Relaxed structures: Fm-3m PbSe(110) on P42/mnm MnO2(110)

2 cells of PbSe(110) on 3 of MnO2(110), with [001] along [1-10]; the film is strained by +0.8% and −1.2% in the plane and +0.8% along its normal. The learned potential PET-MAD placed the film on the substrate, for up to three pairs of terminations. DFT then relaxed up to 6 Å on each side of the interface, with the rest of the substrate held and the rest of the film rigid, and the same atoms of each slab alone.

The interface (42 Mn, 84 O, 22 Pb and 22 Se atoms), relaxed in r2SCAN+rVV10:
170
Lattice="0 6.1953 0 -8.5874 0 0 0 0 60.48" pbc="T T F"
O -7.159 0.004 7.734
O -4.296 0.004 7.734
O -1.434 0.004 7.734
O -5.725 1.947 8.839
O -2.862 1.947 8.839
O 0 1.947 8.839
O -5.726 4.243 8.831
O -2.864 4.243 8.831
O -0.001 4.243 8.831
Mn -5.727 6.193 8.811
Mn -2.864 6.193 8.811
Mn -0.002 6.193 8.811
Mn -7.157 3.096 9.13
Mn -4.294 3.096 9.13
Mn -1.432 3.096 9.13
O -7.156 6.192 10.178
O -4.294 6.192 10.178
O -1.431 6.192 10.178
O -7.156 3.098 10.927
O -4.294 3.098 10.927
O -1.431 3.098 10.927
O -5.726 1.22 12.107
O -2.863 1.22 12.107
O -0.001 1.22 12.107
O -5.725 4.974 12.111
O -2.863 4.974 12.111
O 0 4.974 12.111
Mn -7.157 6.194 12.052
Mn -4.294 6.194 12.052
Mn -1.432 6.194 12.052
Mn -5.725 3.097 12.168
Mn -2.863 3.097 12.168
Mn 0 3.097 12.168
O -7.156 3.098 13.33
O -4.294 3.098 13.33
O -1.431 3.098 13.33
O -7.156 0 14.004
O -4.294 0 14.004
O -1.431 0 14.004
Mn -5.725 0 15.216
Mn -2.862 0 15.216
Mn 0 0 15.216
O -5.725 1.886 15.216
O -2.862 1.886 15.216
O 0 1.886 15.216
Mn -7.156 3.098 15.216
Mn -4.294 3.098 15.216
Mn -1.431 3.098 15.216
O -5.725 4.309 15.216
O -2.862 4.309 15.216
O 0 4.309 15.216
O -7.156 0 16.428
O -4.294 0 16.428
O -1.431 0 16.428
O -7.156 3.098 17.102
O -4.294 3.098 17.102
O -1.431 3.098 17.102
Mn -7.156 0 18.314
Mn -4.294 0 18.314
Mn -1.431 0 18.314
O -5.725 1.212 18.314
O -2.862 1.212 18.314
O 0 1.212 18.314
Mn -5.725 3.098 18.314
Mn -2.862 3.098 18.314
Mn 0 3.098 18.314
O -5.725 4.984 18.314
O -2.862 4.984 18.314
O 0 4.984 18.314
O -7.156 3.098 19.526
O -4.294 3.098 19.526
O -1.431 3.098 19.526
O -7.156 0 20.2
O -4.294 0 20.2
O -1.431 0 20.2
Mn -5.725 0 21.411
Mn -2.862 0 21.411
Mn 0 0 21.411
O -5.725 1.886 21.411
O -2.862 1.886 21.411
O 0 1.886 21.411
Mn -7.156 3.098 21.411
Mn -4.294 3.098 21.411
Mn -1.431 3.098 21.411
O -5.725 4.309 21.411
O -2.862 4.309 21.411
O 0 4.309 21.411
O -7.156 0 22.623
O -4.294 0 22.623
O -1.431 0 22.623
O -7.156 3.098 23.297
O -4.294 3.098 23.297
O -1.431 3.098 23.297
O -5.724 1.213 24.513
O -2.865 1.212 24.52
O -0.002 1.211 24.513
Mn -5.702 3.097 24.483
Mn -2.86 3.097 24.519
Mn -0.026 3.097 24.474
O -5.724 4.98 24.503
O -2.866 4.981 24.51
O -0.002 4.982 24.502
Mn -7.157 6.193 24.504
Mn -4.294 6.193 24.523
Mn -1.436 6.193 24.518
O -7.155 3.104 25.699
O -4.295 3.1 25.743
O -1.433 3.101 25.686
O -7.153 6.177 26.384
O -4.303 6.178 26.401
O -1.438 6.177 26.389
Mn -7.164 3.086 27.463
Mn -4.302 3.082 27.644
Mn -1.432 3.084 27.594
Mn -8.575 6.184 27.603
Mn -5.754 6.184 27.632
Mn -2.863 6.182 27.631
O -8.559 1.884 27.682
O -5.764 1.889 27.705
O -8.56 4.283 27.713
O -5.761 4.279 27.733
O -2.87 1.883 27.752
O -2.873 4.284 27.779
O -4.31 0.004 28.795
O -1.409 6.187 28.816
O -7.181 6.184 28.861
Se -4.575 3.027 30.527
Pb -0.195 6.077 30.742
Se -0.339 2.974 30.79
Pb -4.693 5.962 30.968
Pb -2.496 2.951 32.635
Pb -6.816 2.946 32.766
Se -2.459 6.052 32.876
Se -6.805 6.024 33.114
Se -0.325 2.913 35.05
Pb -4.609 6.034 35.108
Pb -0.359 6.01 35.121
Se -4.634 2.92 35.161
Pb -6.784 2.912 37.268
Pb -2.49 2.912 37.268
Se -6.784 6.009 37.268
Se -2.49 6.009 37.268
Se -4.637 2.912 39.458
Se -0.344 2.912 39.458
Pb -4.637 6.009 39.458
Pb -0.344 6.009 39.458
Pb -6.784 2.912 41.647
Pb -2.49 2.912 41.647
Se -6.784 6.009 41.647
Se -2.49 6.009 41.647
Se -4.637 2.912 43.837
Se -0.344 2.912 43.837
Pb -4.637 6.009 43.837
Pb -0.344 6.009 43.837
Pb -6.784 2.912 46.026
Pb -2.49 2.912 46.026
Se -6.784 6.009 46.026
Se -2.49 6.009 46.026
Se -4.637 2.834 48.121
Se -0.343 2.834 48.121
Pb -4.637 6.109 48.123
Pb -0.343 6.109 48.123
Se -6.783 6.029 50.534
Se -2.489 6.029 50.534
Pb -6.787 2.947 50.552
Pb -2.493 2.947 50.552
Pb -4.635 0.046 52.471
Pb -0.341 0.046 52.471
Se -4.638 2.837 52.508
Se -0.344 2.837 52.508

The strained slab of Fm-3m PbSe(110) alone (22 Pb and 22 Se atoms), relaxed in r2SCAN+rVV10:
44
Lattice="0 6.1953 0 -8.5874 0 0 0 0 35.84" pbc="T T F"
Se -0.433 2.772 7.045
Se -4.728 2.949 7.045
Pb -4.729 5.739 7.114
Pb -0.434 6.178 7.112
Pb -6.874 2.863 9.018
Pb -2.58 2.859 9.017
Se -6.875 5.96 9.052
Se -2.58 5.957 9.05
Se -4.727 2.783 11.421
Se -0.434 2.933 11.421
Pb -0.434 5.854 11.449
Pb -4.727 6.063 11.448
Pb -6.874 2.858 13.54
Pb -2.58 2.858 13.54
Se -6.874 5.956 13.54
Se -2.58 5.956 13.54
Se -4.727 2.858 15.729
Se -0.434 2.858 15.729
Pb -4.727 5.956 15.729
Pb -0.434 5.956 15.729
Pb -6.874 2.858 17.919
Pb -2.58 2.858 17.919
Se -6.874 5.956 17.919
Se -2.58 5.956 17.919
Se -4.727 2.858 20.108
Se -0.434 2.858 20.108
Pb -4.727 5.956 20.108
Pb -0.434 5.956 20.108
Pb -6.874 2.858 22.298
Pb -2.58 2.858 22.298
Se -6.874 5.956 22.298
Se -2.58 5.956 22.298
Se -4.727 2.78 24.393
Se -0.433 2.78 24.393
Pb -4.727 6.056 24.394
Pb -0.433 6.056 24.394
Pb -6.877 2.894 26.823
Pb -2.583 2.894 26.823
Se -6.873 5.975 26.805
Se -2.579 5.975 26.805
Pb -4.725 6.188 28.742
Pb -0.431 6.188 28.742
Se -4.728 2.784 28.779
Se -0.434 2.784 28.779
